Relaxed structures from a DFT study of Sc at the Σ5 (210)[001] symmetric tilt grain boundary in fcc Rh

They can include metastable forms and reference structures, such as a clean host or a free molecule. Learned potentials proposed many of the starting structures, and made any amorphous part.

A bicrystal and its third vector (Rh149Sc), relaxed in r2SCAN:
150
Lattice="9.5015 -4.2492 -0.0029 0 8.4984 0.0056 -0.0002 0.0174 26.2916" pbc="T T T"
Rh 6.651 -1.652 1.139
Rh 0.949 2.596 1.146
Rh 4.749 2.598 1.145
Rh 8.553 2.597 1.145
Rh 2.848 6.847 1.145
Rh 8.551 -3.381 1.782
Rh 2.85 0.869 1.788
Rh 6.651 0.87 1.784
Rh 0.95 5.118 1.79
Rh 4.75 5.119 1.784
Rh 4.749 -0.833 2.689
Rh 8.55 -0.833 2.693
Rh 2.851 3.416 2.696
Rh 6.651 3.416 2.695
Rh 0.95 7.666 2.702
Rh 6.649 -2.553 3.572
Rh 0.95 1.696 3.582
Rh 4.752 1.697 3.578
Rh 8.55 1.696 3.578
Rh 2.851 5.946 3.578
Rh 2.851 0.015 4.376
Rh 6.65 0.014 4.375
Rh 0.95 4.261 4.376
Rh 4.751 4.263 4.375
Rh 8.55 4.264 4.376
Rh 4.75 -1.691 5.241
Rh 8.551 -1.69 5.247
Rh 2.85 2.559 5.25
Rh 6.651 2.558 5.247
Rh 0.95 6.807 5.248
Rh 0.95 0.866 6.133
Rh 4.75 0.864 6.125
Rh 8.548 0.864 6.127
Rh 2.853 5.113 6.127
Rh 6.651 5.113 6.126
Rh 2.85 -0.821 6.904
Rh 6.652 -0.823 6.903
Rh 0.95 3.431 6.916
Rh 4.749 3.426 6.908
Rh 8.551 3.428 6.91
Rh 8.554 -2.52 7.795
Rh 2.847 1.729 7.801
Rh 6.654 1.729 7.797
Rh 0.95 5.989 7.78
Rh 4.746 5.978 7.797
Rh 0.95 0.025 8.673
Rh 4.748 0.027 8.655
Rh 8.553 0.028 8.664
Rh 2.847 4.277 8.664
Rh 6.653 4.276 8.655
Rh 6.634 -1.666 9.439
Rh 4.767 2.583 9.445
Rh 0.95 2.604 9.483
Rh 8.552 2.593 9.463
Rh 2.849 6.842 9.463
Rh 6.649 0.864 10.344
Rh 4.751 5.113 10.344
Rh 8.549 -3.383 10.355
Rh 2.852 0.866 10.36
Rh 0.95 5.135 10.379
Rh 4.78 -0.812 11.237
Rh 8.541 -0.844 11.217
Rh 2.86 3.405 11.22
Rh 6.621 3.437 11.242
Rh 0.95 7.623 11.263
Rh 6.646 -2.55 11.909
Rh 0.95 1.67 11.911
Rh 4.755 1.699 11.915
Rh 8.507 1.716 11.909
Rh 2.894 5.965 11.909
Rh 2.863 0.013 13.1
Rh 6.677 0.016 13.099
Sc 0.95 4.263 13.105
Rh 4.725 4.265 13.105
Rh 8.539 4.263 13.105
Rh 6.649 -2.552 14.29
Rh 0.951 1.668 14.299
Rh 4.754 1.698 14.296
Rh 8.509 1.713 14.301
Rh 2.894 5.962 14.301
Rh 0.95 7.621 14.946
Rh 4.781 -0.814 14.959
Rh 8.542 -0.846 14.987
Rh 2.861 3.403 14.99
Rh 6.622 3.436 14.964
Rh 8.55 -3.385 15.844
Rh 2.853 0.864 15.85
Rh 0.95 5.133 15.837
Rh 6.65 0.863 15.864
Rh 4.753 5.112 15.864
Rh 0.95 2.602 16.726
Rh 8.553 2.59 16.746
Rh 2.85 6.84 16.746
Rh 6.635 -1.668 16.759
Rh 4.768 2.581 16.764
Rh 0.95 0.023 17.531
Rh 4.749 0.025 17.547
Rh 8.554 0.026 17.543
Rh 2.848 4.275 17.545
Rh 6.654 4.274 17.553
Rh 8.554 -2.521 18.403
Rh 2.848 1.728 18.408
Rh 6.655 1.727 18.413
Rh 0.95 5.988 18.435
Rh 4.747 5.977 18.413
Rh 2.851 -0.824 19.294
Rh 6.653 -0.825 19.295
Rh 0.95 3.428 19.294
Rh 4.75 3.424 19.301
Rh 8.551 3.426 19.3
Rh 0.95 0.863 20.075
Rh 4.751 0.862 20.081
Rh 8.549 0.861 20.08
Rh 2.853 5.111 20.08
Rh 6.651 5.111 20.081
Rh 4.751 -1.692 20.958
Rh 8.552 -1.692 20.957
Rh 2.85 2.557 20.96
Rh 6.652 2.557 20.963
Rh 0.95 6.806 20.962
Rh 2.852 0.013 21.828
Rh 6.651 0.011 21.829
Rh 0.95 4.259 21.836
Rh 4.752 4.261 21.834
Rh 8.55 4.262 21.833
Rh 6.65 -2.555 22.624
Rh 0.95 1.694 22.626
Rh 4.752 1.695 22.629
Rh 8.55 1.694 22.629
Rh 2.852 5.944 22.629
Rh 4.75 -0.832 23.509
Rh 8.551 -0.831 23.511
Rh 2.852 3.418 23.514
Rh 6.652 3.418 23.515
Rh 0.95 7.667 23.508
Rh 8.552 -3.378 24.415
Rh 2.85 0.872 24.421
Rh 6.652 0.872 24.424
Rh 0.95 5.121 24.425
Rh 4.751 5.122 24.424
Rh 6.652 -1.658 25.062
Rh 0.951 2.59 25.067
Rh 4.75 2.591 25.068
Rh 8.554 2.591 25.068
Rh 2.849 6.84 25.068
Rh 0.95 0.049 26.254
Rh 4.748 0.044 26.253
Rh 8.553 0.046 26.254
Rh 2.848 4.295 26.254
Rh 6.653 4.293 26.253

A bicrystal and its third vector (Rh59Sc), relaxed in r2SCAN:
60
Lattice="5.7009 -4.2492 -0.0028 1.9003 4.2492 0.0026 -0.0009 0.0162 26.367" pbc="T T T"
Rh 2.852 -1.655 1.142
Rh 6.648 -1.657 1.143
Rh 4.75 -3.386 1.784
Rh 2.851 0.868 1.783
Rh 4.75 -0.837 2.698
Rh 2.851 3.414 2.697
Rh 0.953 1.693 3.579
Rh 4.748 1.692 3.576
Rh 2.851 0.011 4.373
Rh 6.651 0.011 4.375
Rh 4.751 -1.694 5.244
Rh 2.851 2.555 5.251
Rh 0.954 0.865 6.128
Rh 4.748 0.862 6.125
Rh 2.85 -0.822 6.906
Rh 6.656 -0.822 6.907
Rh 4.752 -2.515 7.776
Rh 2.853 1.726 7.81
Rh 0.942 0.032 8.658
Rh 4.76 0.019 8.663
Rh 2.861 -1.676 9.438
Rh 6.646 -1.653 9.476
Rh 4.752 -3.372 10.388
Rh 2.855 0.853 10.355
Rh 4.736 -0.852 11.239
Rh 2.852 3.409 11.197
Rh 0.996 1.695 11.929
Rh 4.714 1.715 11.937
Rh 2.849 0.02 13.141
Sc 6.639 0.025 13.14
Rh 4.713 1.716 14.349
Rh 0.995 1.697 14.356
Rh 4.736 -0.852 15.04
Rh 2.851 3.41 15.089
Rh 4.751 -3.371 15.893
Rh 2.854 0.854 15.931
Rh 2.86 -1.675 16.842
Rh 6.645 -1.652 16.805
Rh 0.941 0.033 17.625
Rh 4.759 0.02 17.619
Rh 4.751 -2.514 18.504
Rh 2.852 1.727 18.476
Rh 2.849 -0.822 19.375
Rh 6.655 -0.821 19.373
Rh 0.953 0.865 20.157
Rh 4.747 0.862 20.159
Rh 4.751 -1.692 21.036
Rh 2.85 2.557 21.035
Rh 2.85 0.012 21.91
Rh 6.651 0.011 21.909
Rh 0.952 1.694 22.705
Rh 4.747 1.693 22.708
Rh 4.749 -0.834 23.583
Rh 2.85 3.417 23.59
Rh 4.749 -3.381 24.495
Rh 2.85 0.872 24.502
Rh 2.851 -1.658 25.142
Rh 6.648 -1.66 25.14
Rh 0.945 0.042 26.329
Rh 4.752 0.047 26.329

A bicrystal and its third vector (Rh29Sc), relaxed in r2SCAN:
30
Lattice="3.8006 0 0 -1.9003 4.2492 0.0056 -0.0002 0.0347 26.5205" pbc="T T T"
Rh 0.95 2.619 1.147
Rh 2.849 0.884 1.785
Rh -0.951 3.431 2.701
Rh 0.949 1.715 3.573
Rh 2.85 0.032 4.376
Rh -0.951 2.577 5.252
Rh 0.949 0.889 6.121
Rh 0.949 3.452 6.91
Rh 2.85 1.752 7.797
Rh 0.949 0.05 8.658
Rh 0.949 2.604 9.46
Rh 2.85 0.886 10.408
Rh -0.951 3.407 11.192
Rh 0.949 1.743 11.969
Sc 2.85 0.024 13.214
Rh 0.948 1.743 14.47
Rh -0.952 3.407 15.246
Rh 2.849 0.886 16.031
Rh 0.948 2.604 16.979
Rh 0.948 0.05 17.774
Rh 2.849 1.752 18.643
Rh 0.948 3.45 19.529
Rh 0.948 0.887 20.314
Rh -0.952 2.577 21.188
Rh 2.849 0.031 22.059
Rh 0.948 1.714 22.862
Rh -0.952 3.435 23.74
Rh 2.849 0.891 24.653
Rh 0.948 2.607 25.299
Rh 0.949 0.081 26.486
